Relaxed structures: Cs2ZnPo2

In Cs2ZnPo2, one Zn atom in 6 was replaced by Al, Ga or Cd. All runs used one cell of 30 atoms, in which the atoms and the lattice relaxed.

Cs2ZnPo2 (C2/c), relaxed in PBEsol:
{"group": "C2/c", "cell": {"a": 10.731, "b": 15.371, "c": 7.296, "beta": 132.66}, "sites": [["Cs", "8f", 0.1832, 0.3589, 0.1832], ["Po", "8f", 0.1797, 0.1004, 0.1794], ["Zn", "4e", 0, 0.0002, 0.75]]}

Cs2ZnPo2 (C2/c), relaxed in HISS:
{"group": "C2/c", "cell": {"a": 10.891, "b": 15.57, "c": 7.371, "beta": 132.54}, "sites": [["Cs", "8f", 0.1807, 0.3579, 0.1805], ["Po", "8f", 0.1777, 0.099, 0.1777], ["Zn", "4e", 0, 0.0001, 0.75]]}

Al substituting for Zn in Cs2ZnPo2 (C2/c), 1 in 6, spin-polarized, relaxed in PBEsol:
{"group": "C2", "cell": {"a": 10.772, "b": 15.416, "c": 16.664, "beta": 104.36}, "sites": [["Al", "2a", 0, 0.9171, 0], ["Cs", "4c", 0.037, 0.5581, 0.1462], ["Cs", "4c", 0.0386, 0.7748, 0.642], ["Cs", "4c", 0.1269, 0.2751, 0.6877], ["Cs", "4c", 0.1294, 0.059, 0.1912], ["Cs", "4c", 0.2035, 0.2759, 0.9774], ["Cs", "4c", 0.2064, 0.0572, 0.4783], ["Po", "4c", 0.0358, 0.8144, 0.1463], ["Po", "4c", 0.0363, 0.5163, 0.6432], ["Po", "4c", 0.13, 0.0165, 0.6905], ["Po", "4c", 0.1306, 0.3166, 0.1897], ["Po", "4c", 0.203, 0.316, 0.4761], ["Po", "4c", 0.2065, 0.0202, 0.9752], ["Zn", "2b", 0, 0.4162, 0.5], ["Zn", "4c", 0.1667, 0.4162, 0.3335], ["Zn", "4c", 0.1669, 0.917, 0.8327]]}

Al substituting for Zn in Cs2ZnPo2 (C2/c), 1 in 6, spin-polarized, relaxed in HISS:
{"group": "C2", "cell": {"a": 10.925, "b": 15.612, "c": 16.862, "beta": 104.04}, "sites": [["Al", "2a", 0, 0.9181, 0], ["Cs", "4c", 0.0345, 0.5599, 0.146], ["Cs", "4c", 0.0377, 0.7734, 0.6407], ["Cs", "4c", 0.129, 0.2733, 0.6886], ["Cs", "4c", 0.1309, 0.0601, 0.192], ["Cs", "4c", 0.2026, 0.2759, 0.9768], ["Cs", "4c", 0.2051, 0.0575, 0.4778], ["Po", "4c", 0.0353, 0.8164, 0.1467], ["Po", "4c", 0.0355, 0.5141, 0.6422], ["Po", "4c", 0.1314, 0.0144, 0.6905], ["Po", "4c", 0.1318, 0.3186, 0.1903], ["Po", "4c", 0.2013, 0.3167, 0.475], ["Po", "4c", 0.2059, 0.0199, 0.9736], ["Zn", "2b", 0, 0.4153, 0.5], ["Zn", "4c", 0.1662, 0.4159, 0.3333], ["Zn", "4c", 0.1666, 0.9171, 0.8323]]}

Ga substituting for Zn in Cs2ZnPo2 (C2/c), 1 in 6, spin-polarized, relaxed in PBEsol:
{"group": "C2", "cell": {"a": 10.769, "b": 15.396, "c": 16.675, "beta": 104.53}, "sites": [["Cs", "4c", 0.036, 0.5582, 0.1466], ["Cs", "4c", 0.0395, 0.7747, 0.6416], ["Cs", "4c", 0.1275, 0.2747, 0.688], ["Cs", "4c", 0.1276, 0.0579, 0.189], ["Cs", "4c", 0.2059, 0.057, 0.4779], ["Cs", "4c", 0.2064, 0.2775, 0.9775], ["Ga", "2a", 0, 0.9173, 0], ["Po", "4c", 0.0352, 0.8137, 0.1492], ["Po", "4c", 0.0369, 0.5162, 0.6429], ["Po", "4c", 0.1296, 0.3163, 0.1901], ["Po", "4c", 0.1304, 0.0165, 0.6895], ["Po", "4c", 0.2026, 0.3158, 0.4763], ["Po", "4c", 0.2098, 0.0215, 0.9734], ["Zn", "2b", 0, 0.4161, 0.5], ["Zn", "4c", 0.1662, 0.4161, 0.3335], ["Zn", "4c", 0.1676, 0.9171, 0.8322]]}

Ga substituting for Zn in Cs2ZnPo2 (C2/c), 1 in 6, spin-polarized, relaxed in HISS:
{"group": "C2", "cell": {"a": 10.921, "b": 15.589, "c": 16.872, "beta": 104.26}, "sites": [["Cs", "4c", 0.0331, 0.5593, 0.1462], ["Cs", "4c", 0.0389, 0.7734, 0.6402], ["Cs", "4c", 0.1285, 0.059, 0.1891], ["Cs", "4c", 0.1293, 0.273, 0.6888], ["Cs", "4c", 0.2043, 0.0575, 0.4772], ["Cs", "4c", 0.2063, 0.2778, 0.9769], ["Ga", "2a", 0, 0.9177, 0], ["Po", "4c", 0.0345, 0.8149, 0.1503], ["Po", "4c", 0.0363, 0.5142, 0.6421], ["Po", "4c", 0.1306, 0.3181, 0.1908], ["Po", "4c", 0.132, 0.0146, 0.6896], ["Po", "4c", 0.2009, 0.3167, 0.4755], ["Po", "4c", 0.2088, 0.0219, 0.9714], ["Zn", "2b", 0, 0.4156, 0.5], ["Zn", "4c", 0.1657, 0.4159, 0.3334], ["Zn", "4c", 0.1673, 0.9171, 0.832]]}

Cd substituting for Zn in Cs2ZnPo2 (C2/c), 1 in 6, relaxed in PBEsol:
{"group": "C2", "cell": {"a": 10.779, "b": 15.397, "c": 16.703, "beta": 104.56}, "sites": [["Cd", "2a", 0, 0.9174, 0], ["Cs", "4c", 0.0366, 0.5578, 0.147], ["Cs", "4c", 0.0404, 0.775, 0.6419], ["Cs", "4c", 0.1271, 0.0582, 0.19], ["Cs", "4c", 0.1273, 0.2747, 0.6877], ["Cs", "4c", 0.2049, 0.2769, 0.978], ["Cs", "4c", 0.2058, 0.0572, 0.4778], ["Po", "4c", 0.0357, 0.8139, 0.1503], ["Po", "4c", 0.0368, 0.5163, 0.6424], ["Po", "4c", 0.1292, 0.3162, 0.1912], ["Po", "4c", 0.131, 0.0165, 0.6887], ["Po", "4c", 0.2023, 0.316, 0.4765], ["Po", "4c", 0.2121, 0.021, 0.973], ["Zn", "2b", 0, 0.4164, 0.5], ["Zn", "4c", 0.1659, 0.4162, 0.334], ["Zn", "4c", 0.1682, 0.917, 0.8314]]}

Cd substituting for Zn in Cs2ZnPo2 (C2/c), 1 in 6, relaxed in HISS:
{"group": "C2", "cell": {"a": 10.938, "b": 15.599, "c": 16.896, "beta": 104.27}, "sites": [["Cd", "2a", 0, 0.9179, 0], ["Cs", "4c", 0.0347, 0.5591, 0.1466], ["Cs", "4c", 0.039, 0.7739, 0.6411], ["Cs", "4c", 0.1284, 0.0595, 0.1913], ["Cs", "4c", 0.1291, 0.2734, 0.6884], ["Cs", "4c", 0.2032, 0.2761, 0.9776], ["Cs", "4c", 0.2044, 0.058, 0.4771], ["Po", "4c", 0.0344, 0.8158, 0.1496], ["Po", "4c", 0.0357, 0.5146, 0.6417], ["Po", "4c", 0.1301, 0.3178, 0.1918], ["Po", "4c", 0.1325, 0.0149, 0.689], ["Po", "4c", 0.2009, 0.3173, 0.4758], ["Po", "4c", 0.2104, 0.0198, 0.9721], ["Zn", "2b", 0, 0.4159, 0.5], ["Zn", "4c", 0.1657, 0.4161, 0.334], ["Zn", "4c", 0.1683, 0.9169, 0.8312]]}
